Relaxed structures from a DFT study of a Si dangling bond (backed by two Si and one O) near the interface of Al-doped HfO2/SiO2 on Si(001)

They can include metastable forms and reference structures, such as a clean host or a free molecule. Learned potentials proposed many of the starting structures, and made any amorphous part.

A periodic cell (Al4H3Hf30O130Si122, charge -1), relaxed in r2SCAN:
289
Lattice="10.8885 0 0 0 10.8885 0 1.0586 -0.7859 38.2747" pbc="T T T"
O 2.999 2.768 0.121
Si 9.881 4.159 0.085
Si 9.409 9.173 0.307
Si 1.927 1.566 0.42
Si 1.209 6.468 0.505
Si 6.474 0.757 0.581
Si 7.297 6.873 0.576
Si 4.103 3.835 0.657
Si 4.83 9.921 0.653
Si 0.17 2.687 1.594
Si 0.109 8.099 1.745
Si 8.341 10.773 1.703
Si 5.66 2.585 1.85
Si 8.515 5.275 1.75
Si 2.868 5.413 1.831
Si 5.714 8.1 1.823
Si 2.996 10.846 1.775
Si 9.761 1.292 2.996
Si 1.563 9.455 3.043
Si 1.528 3.948 3.116
Si 7.065 4.009 3.095
Si 4.283 6.765 3.13
Si 4.273 1.292 3.244
Si 9.7 6.723 3.177
Si 7.073 9.422 3.206
Si 0.206 -0.065 4.409
Si 8.411 2.631 4.435
Si 5.666 5.366 4.447
Si 5.673 -0.089 4.527
Si 2.906 2.671 4.537
Si 0.212 5.355 4.48
Si 2.912 8.12 4.467
Si 8.394 8.073 4.568
Si 1.543 1.278 5.845
Si 7.045 1.302 5.834
Si 4.308 4.029 5.84
Si 9.733 4.002 5.84
Si 1.576 6.728 5.827
Si 9.771 9.471 5.838
Si 6.995 6.714 5.873
Si 4.277 9.452 5.864
Si 2.917 -0.066 7.218
Si 8.396 -0.062 7.185
Si 0.199 2.649 7.212
Si 5.667 2.66 7.189
Si 2.951 5.391 7.188
Si 8.372 5.356 7.22
Si 0.218 8.09 7.191
Si 5.635 8.086 7.224
Si 1.59 4.029 8.541
Si 7.022 9.479 8.543
Si 4.301 1.308 8.564
Si 9.727 1.285 8.57
Si 7.005 4.003 8.581
Si 4.278 6.73 8.588
Si 9.739 6.746 8.571
Si 1.552 9.446 8.567
Si 11.072 -0.088 9.927
Si 5.678 -0.048 9.925
Si 8.36 2.629 9.925
Si 2.934 2.673 9.92
Si 5.647 5.371 9.936
Si 11.135 5.389 9.914
Si 2.911 8.099 9.925
Si 8.366 8.128 9.919
Si 1.56 1.282 11.243
Si 9.76 3.993 11.211
Si 4.288 9.468 11.237
Si 7.028 1.293 11.348
Si 4.294 4.017 11.313
Si 1.575 6.759 11.328
Si 6.993 6.775 11.266
Si 9.696 9.482 11.333
Si 8.43 5.399 12.508
Si 2.956 -0.045 12.584
Si 11.06 2.606 12.595
Si 5.59 8.123 12.639
Si 5.663 2.671 12.69
Si 2.966 5.404 12.681
Si 11.074 8.13 12.675
Si 8.35 -0.069 12.772
Si 1.551 3.988 13.887
Si 7.059 4.132 13.912
Si 4.293 1.28 14.021
Si 9.699 6.735 13.979
Si 1.588 9.514 13.967
Si 9.733 1.317 14.122
Si 4.303 6.751 14.116
Si 6.91 9.449 14.086
Si 2.739 2.515 15.246
Si 10.891 5.119 15.2
Si 6.231 5.898 15.224
Si 7.887 7.629 15.173
Si 0.587 0.247 15.34
Si 8.583 3.036 15.287
Si 3.039 8.318 15.363
Si 5.267 10.539 15.436
O 1.642 1.411 15.79
O 9.76 4.077 15.759
O 4.155 9.406 15.862
H 3.351 3.177 16.426
O 0.812 5.623 16.521
H 8.228 7.955 16.578
O 7.788 2.669 16.674
O 2.269 7.787 16.715
O 6.146 5.409 16.796
O 11.146 10.431 16.789
O 5.691 0.29 16.871
Si 1.179 6.861 17.472
O 9.704 1.428 17.847
O 10.699 7.644 17.825
Si 8.29 2.147 18.116
Si 10.506 0.078 18.161
O 4.022 5.168 18.229
Si 5.578 5.592 18.28
Si 6.001 0.12 18.454
O 7.209 1.158 18.745
O 6.53 9.516 18.738
O 9.515 9.816 18.709
O 5.709 7.101 18.824
O 1.759 6.301 18.871
O 8.278 7.57 18.999
Si 9.745 8.234 18.977
O 8.532 3.299 19.228
O 6.324 4.635 19.337
O 0.67 0.406 19.367
Si 2.917 5.307 19.39
Si 6.803 8.108 19.45
O 4.793 0.475 19.459
O 2.296 3.836 19.724
Si 7.55 4.107 20.22
O 10.44 8.072 20.428
O 3.591 5.92 20.733
O 8.467 5.324 20.816
Si 11.145 0.754 20.894
O 9.515 0.988 20.962
O 6.731 8.169 21.065
Si 2.256 3.106 21.165
O 6.831 0.197 21.337
Hf 4.847 0.722 21.428
O 0.948 2.143 21.357
O 6.91 3.237 21.448
O 3.568 2.261 21.497
Si 8.297 0.461 21.863
O 0.622 10.404 21.878
O 1.888 7.898 22.207
Hf 10.864 8.576 22.243
O 3.829 10.173 22.219
O 2.076 4.302 22.276
Si 9.071 5.685 22.26
O 10.626 5.437 22.541
Hf 2.977 6.327 22.54
Al 7.59 8.485 22.502
O 8.825 9.862 22.517
O 8.937 7.301 22.663
O 8.117 1.339 23.24
O 8.145 4.802 23.294
O 5.298 1.527 23.433
Hf 6.791 2.956 23.416
O 4.191 7.56 23.523
Al 0.828 4.451 23.587
Hf 2.891 9.344 23.676
O 6.933 8.907 24.088
O 5.129 3.847 24.332
O 1.878 5.775 24.296
O 0.779 8.786 24.261
O 10.374 3.756 24.608
Hf 8.513 -0.291 24.688
O 2.688 0.359 24.672
O 10.288 0.576 24.674
O 1.999 3.178 24.663
Hf 3.843 2.15 24.79
Hf 8.74 5.044 25.264
O 6.924 6.136 25.308
Hf 5.553 7.855 25.26
O 7.515 3.367 25.39
O 3.951 9.206 25.45
Hf 11.206 2.075 25.463
O 10.187 6.279 25.772
O 7.567 0.8 25.901
O 4.298 6.218 25.95
Hf 11.011 8.13 26.042
O 9.275 9.274 26.033
Hf 2.471 5.173 26.102
Hf 5.705 4.689 26.161
O 4.455 1.241 26.486
O 3.855 3.712 26.627
Hf 2.984 -0.259 26.738
O 1.619 1.439 26.856
O 1.524 6.755 27.03
O 6.296 8.456 27.038
O 0.953 4.234 27.146
O 1.429 9.292 27.142
Hf 8.066 2.206 27.212
O 10.079 2.187 27.194
O 8.673 4.602 27.356
O 6.249 3.201 27.601
O 6.109 5.809 27.921
O 9.975 7.635 27.877
Hf 10.412 5.62 28.02
Hf 8.7 9.239 28.047
O 3.835 9.048 28.232
O 7.934 0.323 28.358
Hf 4.431 2.342 28.354
Hf 0.99 2.565 28.521
O 3.076 0.731 28.634
Hf 2.039 7.937 28.682
Hf 5.612 7.643 28.752
O 3.615 6.572 29.03
O 2.777 3.366 29.115
O 10.208 9.968 29.064
Hf 7.098 4.667 29.217
O 7.963 2.782 29.439
O 7.631 8.219 29.365
O 5.418 0.891 29.51
O 10.834 4.052 29.485
O 11.651 6.55 29.616
O 5.218 3.839 29.848
O 8.912 5.725 29.779
Hf 3.853 -0.598 29.951
Hf 7.405 1.031 30.11
O 1.872 9.433 30.146
O 11.721 1.49 30.306
Hf 3.607 4.989 30.25
O 6.45 6.276 30.458
O 5.051 8.651 30.497
Hf 10.945 -0.444 30.772
Al 8.08 7.061 30.768
O 8.922 0.167 31.15
Hf 10.934 5.316 31.072
O 1.975 4.818 31.459
O 3.816 -0.088 31.831
O 4.039 6.135 31.824
O 6.56 0.287 31.855
Al 1.207 2.179 31.933
O 9.467 6.594 32.049
O 7.481 8.234 32.02
O 10.1 9.139 32.229
Hf 5.426 7.615 32.299
O 10.87 3.456 32.364
O 0.929 7.036 32.526
O 11.45 0.637 32.641
O 2.754 2.459 32.646
Si 5.145 0.003 32.708
Hf 7.974 10.008 32.782
Si 10.381 7.679 32.912
O 7.263 3.44 33.142
O 6.272 6.048 33.225
Hf 2.558 6.013 33.28
O 5.667 9.467 33.279
O 3.517 8 33.362
O 5.117 1.399 33.491
O 4.667 3.936 33.534
O 9.149 1.41 33.608
Si 3.932 2.488 33.733
Si 6.18 4.551 33.765
Si 10.942 3.712 34.047
Si 10.674 0.925 34.052
Si 8.278 2.717 34.219
O 1.055 4.916 34.211
O 10.105 7.96 34.5
O 11.416 2.244 34.63
O 9.404 3.851 34.554
O 7.61 -0.474 34.693
O 3.472 -0.432 34.667
Si 3.203 8.864 34.722
O 10.649 -0.373 34.983
O 3.47 5.873 35.022
O 1.619 8.62 34.971
O 3.501 2.115 35.258
O 6.604 4.569 35.304
O 7.467 2.043 35.424
Si 11.011 8.985 35.45
Si 7.067 0.518 35.865
Si 3.862 0.637 35.877
O 4.049 8.23 35.934
O 5.457 0.457 36.145
Si 3.913 6.657 36.353
Si 6.38 4.948 36.843
O 5.325 6.163 36.938
O 10.862 8.873 37.035
O 2.885 0.238 37.11
O 7.84 0.216 37.244
O 7.761 5.42 37.48
O 2.822 6.556 37.514
H 5.633 8.833 37.502
O 5.828 3.63 37.564
O 1.27 4.561 38.175
O 9.373 7.229 38.262

A periodic cell (Al4H3Hf30O130Si122, charge -1), relaxed in r2SCAN:
289
Lattice="10.8885 0 0 0 10.8885 0 1.0586 -0.7859 38.2747" pbc="T T T"
O 2.998 2.756 0.098
Si 9.395 9.189 0.297
Si 1.989 1.502 0.383
Si 1.221 6.513 0.496
Si 7.233 6.933 0.526
Si 6.451 0.754 0.576
Si 4.098 3.826 0.653
Si 4.816 9.923 0.653
Si 10.379 4.596 1.158
Si 0.264 2.502 1.648
Si 0.086 8.111 1.737
Si 8.306 10.762 1.696
Si 5.638 2.563 1.848
Si 2.851 5.406 1.806
Si 8.342 5.392 1.844
Si 5.686 8.112 1.822
Si 3.008 10.829 1.79
Si 9.723 1.238 3.029
Si 1.546 9.452 3.048
Si 1.501 3.959 3.093
Si 7.01 3.974 3.139
Si 4.269 6.743 3.126
Si 9.685 6.755 3.202
Si 7.052 9.422 3.219
Si 4.272 1.282 3.269
Si 0.207 -0.075 4.436
Si 8.409 2.627 4.458
Si 2.921 2.669 4.542
Si 0.189 5.343 4.455
Si 5.645 5.364 4.473
Si 2.9 8.104 4.468
Si 5.663 10.791 4.533
Si 8.375 8.11 4.594
Si 7.035 1.288 5.846
Si 1.557 6.705 5.825
Si 1.552 1.28 5.852
Si 4.305 4.017 5.863
Si 9.736 4.004 5.854
Si 6.99 6.716 5.881
Si 4.268 9.44 5.867
Si 9.767 9.477 5.867
Si 2.911 -0.075 7.22
Si 8.395 -0.064 7.203
Si 0.2 2.641 7.215
Si 5.665 2.655 7.202
Si 2.942 5.38 7.192
Si 8.366 5.351 7.223
Si 0.215 8.079 7.195
Si 5.628 8.078 7.23
Si 1.59 4.014 8.547
Si 4.301 1.292 8.568
Si 9.73 1.28 8.579
Si 7.008 3.993 8.587
Si 4.274 6.716 8.59
Si 9.739 6.733 8.575
Si 1.552 9.431 8.57
Si 7.021 9.466 8.551
Si 5.678 -0.063 9.931
Si 11.072 -0.103 9.929
Si 8.364 2.621 9.932
Si 2.935 2.655 9.928
Si 5.647 5.358 9.94
Si 11.136 5.375 9.917
Si 2.909 8.082 9.929
Si 8.366 8.113 9.928
Si 9.767 3.978 11.216
Si 4.291 9.447 11.242
Si 1.564 1.255 11.251
Si 4.298 4 11.318
Si 1.579 6.74 11.334
Si 6.994 6.757 11.275
Si 9.701 9.466 11.34
Si 7.031 1.278 11.35
Si 8.436 5.379 12.513
Si 2.958 -0.077 12.595
Si 11.065 2.583 12.594
Si 5.665 2.649 12.696
Si 2.972 5.386 12.688
Si 5.591 8.104 12.65
Si 11.082 8.111 12.681
Si 8.35 -0.086 12.776
Si 1.559 3.961 13.882
Si 7.07 4.104 13.915
Si 4.293 1.255 14.025
Si 9.708 6.716 13.98
Si 1.604 9.47 13.989
Si 9.742 1.291 14.122
Si 4.31 6.728 14.132
Si 6.911 9.433 14.096
Si 2.739 2.489 15.249
Si 10.902 5.094 15.191
Si 6.253 5.878 15.217
Si 7.9 7.614 15.172
Si 0.597 0.216 15.332
Si 8.599 3.012 15.289
Si 3.049 8.275 15.413
Si 5.262 10.517 15.449
O 1.643 1.384 15.796
O 9.77 4.058 15.76
O 4.158 9.382 15.895
H 3.349 3.151 16.43
O 0.84 5.578 16.508
H 8.244 7.934 16.578
O 7.824 2.641 16.688
O 6.19 5.388 16.791
O 2.315 7.719 16.785
O 11.162 10.382 16.776
O 5.682 0.292 16.88
Si 1.221 6.766 17.512
O 9.747 1.389 17.86
O 10.747 7.557 17.883
Si 8.336 2.116 18.123
Si 10.54 0.027 18.154
O 4.087 5.098 18.243
Si 5.628 5.572 18.275
Si 6.008 0.134 18.456
O 7.251 1.124 18.744
O 9.549 9.764 18.701
O 5.711 7.089 18.805
O 6.486 9.516 18.762
O 1.783 6.11 18.887
O 8.274 7.56 18.989
Si 9.76 8.183 18.986
O 8.578 3.259 19.244
O 6.403 4.648 19.339
O 0.718 0.335 19.354
Si 3.001 5.192 19.422
Si 6.797 8.098 19.441
O 4.818 0.559 19.471
O 2.53 3.668 19.804
Si 7.609 4.091 20.227
O 10.428 8.021 20.45
O 8.551 5.29 20.822
O 3.645 5.864 20.753
Si 11.186 0.686 20.878
O 9.559 0.937 20.924
O 6.73 8.145 21.056
O 6.876 0.148 21.316
O 0.982 2.077 21.342
Si 2.293 3.039 21.273
Hf 4.911 0.684 21.444
O 6.935 3.235 21.45
Si 8.343 0.438 21.838
O 3.532 2.192 21.895
O 0.657 10.344 21.872
O 1.904 7.853 22.203
O 3.89 10.129 22.195
O 2.023 4.316 22.253
Si 9.095 5.683 22.281
Hf 10.864 8.524 22.261
Hf 2.999 6.291 22.545
Al 7.595 8.489 22.482
O 8.854 9.843 22.504
O 10.646 5.49 22.628
O 8.921 7.295 22.673
O 8.175 1.349 23.194
O 8.158 4.791 23.293
O 5.451 1.435 23.385
Hf 6.842 2.949 23.427
O 4.209 7.545 23.508
Al 0.846 4.437 23.64
Hf 2.903 9.296 23.637
O 6.943 8.946 24.061
O 5.093 3.772 24.342
O 1.958 5.712 24.333
O 0.788 8.745 24.254
Hf 3.79 2.05 24.453
O 1.955 3.051 24.534
O 2.625 0.297 24.581
O 10.366 3.764 24.638
Hf 8.471 -0.288 24.666
O 10.272 0.531 24.653
Hf 8.751 5.079 25.27
O 6.926 6.157 25.284
Hf 5.577 7.887 25.255
Hf 11.189 2.039 25.417
O 7.519 3.399 25.384
O 3.973 9.238 25.416
O 10.202 6.317 25.768
O 7.537 0.834 25.863
O 4.339 6.31 25.933
O 9.233 9.297 26.021
Hf 5.69 4.698 26.144
Hf 10.982 8.193 26.05
Hf 2.509 5.323 26.208
O 4.312 1.419 26.31
Hf 2.971 -0.206 26.674
O 1.55 1.43 26.853
O 3.863 3.962 26.862
O 1.501 6.858 27.04
O 6.332 8.502 27.034
O 1.42 9.358 27.126
Hf 8.053 2.226 27.191
O 10.057 2.239 27.159
O 0.974 4.309 27.163
O 8.667 4.647 27.347
O 6.248 3.219 27.577
O 6.124 5.841 27.896
O 9.926 7.666 27.865
Hf 10.391 5.668 28.015
Hf 8.645 9.259 28.032
O 3.836 9.064 28.206
O 7.922 0.357 28.332
Hf 4.39 2.413 28.286
O 3.129 0.742 28.54
Hf 0.937 2.615 28.486
Hf 5.598 7.661 28.729
Hf 2.033 8.013 28.691
O 3.583 6.591 28.989
O 10.175 9.973 29.049
O 2.733 3.331 29.166
Hf 7.082 4.696 29.202
O 7.956 2.817 29.422
O 7.601 8.249 29.368
O 5.419 0.933 29.472
O 10.8 4.091 29.474
O 11.633 6.597 29.608
O 5.194 3.879 29.81
O 8.894 5.761 29.774
Hf 3.889 -0.546 29.903
Hf 7.39 1.068 30.088
O 1.872 9.502 30.122
Hf 3.571 5.005 30.212
O 11.687 1.513 30.265
O 6.43 6.302 30.446
O 5.034 8.674 30.471
Hf 10.921 -0.414 30.741
Al 8.061 7.088 30.76
O 8.902 0.194 31.128
Hf 10.912 5.356 31.056
O 1.948 4.844 31.444
O 3.807 -0.053 31.788
O 6.543 0.315 31.83
O 4.018 6.151 31.786
Al 1.189 2.208 31.886
O 9.45 6.623 32.046
O 7.462 8.252 32.013
O 10.08 9.17 32.216
O 10.846 3.472 32.339
Hf 5.407 7.63 32.271
O 0.915 7.072 32.509
O 11.438 0.67 32.614
O 2.724 2.481 32.628
Si 5.127 0.026 32.679
Hf 7.956 10.032 32.758
Si 10.367 7.712 32.901
O 7.242 3.454 33.123
Hf 2.539 6.031 33.247
O 6.247 6.063 33.21
O 5.649 9.49 33.248
O 3.501 8.015 33.332
O 5.098 1.421 33.466
O 4.641 3.953 33.507
O 9.135 1.429 33.58
Si 3.908 2.505 33.708
Si 6.154 4.564 33.743
Si 10.664 0.948 34.025
Si 10.921 3.733 34.015
Si 8.263 2.733 34.194
O 1.028 4.941 34.181
O 9.385 3.869 34.538
O 10.099 7.989 34.49
O 3.472 -0.42 34.625
O 11.384 2.271 34.627
O 7.61 -0.461 34.675
Si 3.195 8.877 34.693
O 10.649 -0.343 34.967
O 3.447 5.886 34.992
O 1.613 8.646 34.962
O 3.485 2.122 35.236
O 6.568 4.566 35.285
O 7.475 2.056 35.414
Si 11.005 9.013 35.44
Si 3.866 0.643 35.836
Si 7.07 0.529 35.851
O 4.051 8.239 35.896
O 5.458 0.469 36.11
Si 3.892 6.67 36.323
Si 6.351 4.947 36.824
O 5.29 6.154 36.925
O 10.849 8.901 37.024
O 2.905 0.214 37.073
O 7.831 0.233 37.238
O 7.742 5.443 37.434
O 2.79 6.586 37.476
H 5.587 8.812 37.514
O 5.836 3.627 37.564
O 1.249 4.586 38.125
O 9.37 7.234 38.234

A periodic cell (Al4H3Hf30O130Si122, net moment 1 μB), relaxed in r2SCAN:
289
Lattice="10.8885 0 0 0 10.8885 0 1.0586 -0.7859 38.2747" pbc="T T T"
O 2.986 2.789 0.135
Si 9.405 9.19 0.281
Si 1.967 1.543 0.394
Si 9.96 4.229 0.485
Si 1.23 6.498 0.519
Si 7.257 6.916 0.541
Si 6.465 0.762 0.555
Si 4.111 3.842 0.65
Si 4.822 9.926 0.631
Si 0.24 2.587 1.672
Si 0.109 8.127 1.734
Si 8.322 10.767 1.689
Si 5.648 2.575 1.844
Si 2.883 5.422 1.829
Si 8.41 5.357 1.834
Si 5.697 8.117 1.819
Si 3.004 10.839 1.777
Si 9.725 1.257 3.028
Si 1.552 3.97 3.14
Si 7.03 3.976 3.133
Si 4.286 6.77 3.139
Si 1.565 9.459 3.052
Si 4.272 1.288 3.249
Si 9.724 6.759 3.197
Si 7.066 9.424 3.205
Si 0.208 -0.074 4.43
Si 5.669 -0.094 4.535
Si 8.406 2.623 4.464
Si 0.208 5.355 4.495
Si 5.656 5.368 4.469
Si 2.912 8.119 4.477
Si 2.91 2.66 4.553
Si 8.383 8.081 4.58
Si 1.579 6.725 5.839
Si 1.542 1.274 5.862
Si 7.037 1.288 5.853
Si 4.305 4.024 5.857
Si 9.733 3.998 5.857
Si 6.997 6.709 5.887
Si 4.277 9.447 5.877
Si 9.77 9.464 5.855
Si 2.917 -0.074 7.232
Si 8.395 -0.073 7.202
Si 0.2 2.642 7.228
Si 5.663 2.651 7.205
Si 8.372 5.35 7.236
Si 2.949 5.382 7.204
Si 0.217 8.081 7.205
Si 5.635 8.079 7.237
Si 4.302 1.296 8.58
Si 9.728 1.273 8.583
Si 1.593 4.015 8.558
Si 7.006 3.993 8.592
Si 4.281 6.719 8.6
Si 9.741 6.735 8.587
Si 1.554 9.434 8.58
Si 7.024 9.465 8.56
Si 5.679 -0.063 9.939
Si 11.072 -0.103 9.938
Si 8.359 2.615 9.935
Si 2.935 2.656 9.94
Si 5.649 5.359 9.949
Si 11.139 5.376 9.926
Si 2.913 8.086 9.937
Si 8.367 8.113 9.938
Si 9.764 3.975 11.216
Si 1.565 1.255 11.259
Si 4.3 4.002 11.326
Si 1.582 6.744 11.34
Si 6.994 6.758 11.285
Si 4.293 9.45 11.251
Si 9.701 9.467 11.349
Si 7.031 1.277 11.36
Si 8.436 5.377 12.516
Si 2.959 -0.076 12.604
Si 11.062 2.582 12.598
Si 5.666 2.65 12.703
Si 2.974 5.39 12.693
Si 5.591 8.106 12.659
Si 11.083 8.113 12.687
Si 8.35 -0.087 12.786
Si 1.558 3.964 13.881
Si 7.071 4.105 13.92
Si 4.294 1.257 14.031
Si 9.708 6.715 13.982
Si 1.604 9.472 13.997
Si 9.742 1.293 14.129
Si 4.309 6.73 14.139
Si 6.911 9.434 14.105
Si 10.905 5.097 15.195
Si 6.25 5.876 15.225
Si 7.899 7.612 15.176
Si 0.598 0.218 15.341
Si 2.741 2.496 15.252
Si 8.598 3.012 15.298
Si 3.046 8.275 15.424
Si 5.262 10.522 15.46
O 1.643 1.391 15.788
O 9.772 4.059 15.754
O 4.158 9.383 15.891
H 3.349 3.163 16.429
O 0.849 5.583 16.501
H 8.248 7.928 16.58
O 7.823 2.643 16.691
O 6.182 5.382 16.79
O 2.312 7.722 16.789
O 11.168 10.385 16.779
O 5.676 0.302 16.882
Si 1.218 6.766 17.521
O 9.748 1.389 17.848
O 10.741 7.552 17.879
Si 8.339 2.114 18.128
Si 10.539 0.029 18.16
O 4.082 5.094 18.241
Si 5.623 5.568 18.279
Si 6.004 0.137 18.464
O 7.257 1.117 18.741
O 9.547 9.763 18.692
O 5.708 7.088 18.797
O 6.474 9.513 18.75
O 1.781 6.105 18.888
O 8.268 7.563 18.979
Si 9.756 8.183 18.987
O 8.579 3.259 19.244
O 6.404 4.644 19.334
O 0.716 0.338 19.356
Si 3 5.187 19.428
Si 6.792 8.099 19.438
O 4.815 0.569 19.471
O 2.529 3.664 19.807
Si 7.608 4.091 20.229
O 10.425 8.021 20.447
O 8.548 5.293 20.82
O 3.647 5.863 20.752
Si 11.182 0.687 20.883
O 9.554 0.937 20.919
O 6.726 8.148 21.051
O 6.872 0.149 21.312
O 0.977 2.078 21.346
Si 2.288 3.04 21.279
Hf 4.909 0.69 21.448
O 6.933 3.235 21.448
Si 8.339 0.44 21.837
O 3.526 2.195 21.907
O 0.652 10.343 21.872
O 1.901 7.857 22.199
O 3.887 10.133 22.193
O 2.016 4.32 22.253
Si 9.089 5.688 22.28
Hf 10.86 8.522 22.263
Hf 2.997 6.297 22.545
Al 7.588 8.494 22.48
O 8.85 9.846 22.503
O 10.641 5.501 22.628
O 8.913 7.3 22.67
O 8.172 1.351 23.191
O 8.153 4.795 23.291
O 5.45 1.438 23.384
Hf 6.841 2.952 23.428
O 4.206 7.552 23.506
Al 0.84 4.448 23.639
Hf 2.898 9.302 23.635
O 6.936 8.95 24.059
O 5.091 3.774 24.344
O 1.951 5.725 24.328
O 0.784 8.747 24.252
Hf 3.786 2.057 24.449
O 1.957 3.071 24.547
O 2.618 0.305 24.58
O 10.363 3.77 24.635
Hf 8.471 -0.285 24.664
O 10.27 0.537 24.653
Hf 8.745 5.085 25.268
O 6.922 6.161 25.284
Hf 5.571 7.891 25.252
Hf 11.186 2.046 25.416
O 7.518 3.403 25.384
O 3.967 9.244 25.415
O 10.198 6.318 25.776
O 7.536 0.837 25.861
O 4.333 6.312 25.93
Hf 10.982 8.194 26.049
O 9.232 9.297 26.019
Hf 5.685 4.704 26.144
Hf 2.504 5.319 26.2
O 4.307 1.426 26.309
Hf 2.967 -0.2 26.669
O 1.545 1.434 26.853
O 3.861 3.968 26.869
O 1.502 6.857 27.039
O 6.328 8.507 27.032
O 1.418 9.361 27.125
Hf 8.049 2.231 27.187
O 10.054 2.244 27.158
O 0.971 4.311 27.168
O 8.662 4.651 27.348
O 6.245 3.224 27.579
O 6.12 5.847 27.898
O 9.933 7.673 27.871
Hf 10.386 5.671 28.01
Hf 8.644 9.262 28.027
O 3.834 9.068 28.208
O 7.919 0.359 28.33
Hf 4.386 2.417 28.284
O 3.125 0.747 28.54
Hf 0.933 2.616 28.483
Hf 5.594 7.667 28.726
Hf 2.031 8.015 28.687
O 3.582 6.597 28.994
O 10.17 9.982 29.051
O 2.728 3.334 29.171
Hf 7.077 4.699 29.202
O 7.951 2.819 29.425
O 7.598 8.253 29.366
O 5.415 0.938 29.476
O 10.792 4.089 29.477
O 11.635 6.595 29.612
O 5.189 3.887 29.813
O 8.892 5.765 29.773
Hf 3.883 -0.542 29.9
Hf 7.387 1.069 30.083
O 1.867 9.504 30.123
Hf 3.564 5.006 30.207
O 11.688 1.515 30.27
O 6.427 6.309 30.452
O 5.032 8.679 30.473
Hf 10.923 -0.41 30.737
Al 8.059 7.093 30.753
Hf 10.906 5.355 31.046
O 8.899 0.196 31.136
O 1.943 4.844 31.454
O 3.802 -0.05 31.791
O 6.542 0.316 31.832
O 4.015 6.145 31.792
Al 1.195 2.21 31.887
O 9.449 6.626 32.044
O 7.463 8.257 32.011
O 10.081 9.175 32.225
Hf 5.408 7.627 32.26
O 10.85 3.471 32.353
O 0.915 7.073 32.526
O 11.444 0.673 32.621
O 2.727 2.481 32.641
Si 5.128 0.019 32.672
Hf 7.96 10.033 32.749
Si 10.363 7.712 32.899
O 7.254 3.456 33.131
Hf 2.535 6.024 33.243
O 6.252 6.063 33.21
O 5.638 9.484 33.249
O 3.503 8.002 33.353
O 5.092 1.397 33.493
O 4.658 3.938 33.517
O 9.139 1.426 33.596
Si 3.914 2.498 33.714
Si 6.163 4.566 33.74
Si 10.671 0.949 34.028
Si 10.929 3.73 34.023
Si 8.272 2.733 34.199
O 1.038 4.935 34.207
O 10.09 7.989 34.493
O 11.388 2.268 34.644
O 9.393 3.866 34.556
O 7.596 -0.458 34.676
O 3.461 -0.434 34.663
Si 3.193 8.862 34.709
O 10.655 -0.342 34.976
O 3.466 5.86 34.993
O 1.611 8.63 34.979
O 3.486 2.124 35.249
O 6.579 4.586 35.288
O 7.467 2.064 35.419
Si 11.002 9.011 35.428
Si 7.06 0.535 35.839
Si 3.862 0.645 35.843
O 4.028 8.221 35.933
O 5.452 0.473 36.148
Si 3.892 6.642 36.319
Si 6.358 4.953 36.821
O 5.291 6.152 36.955
O 10.846 8.901 37.023
O 2.895 0.246 37.097
O 7.835 0.238 37.23
O 7.746 5.428 37.462
O 2.781 6.513 37.472
H 5.607 8.826 37.488
O 5.842 3.628 37.563
O 1.249 4.555 38.267
O 9.382 7.226 38.251
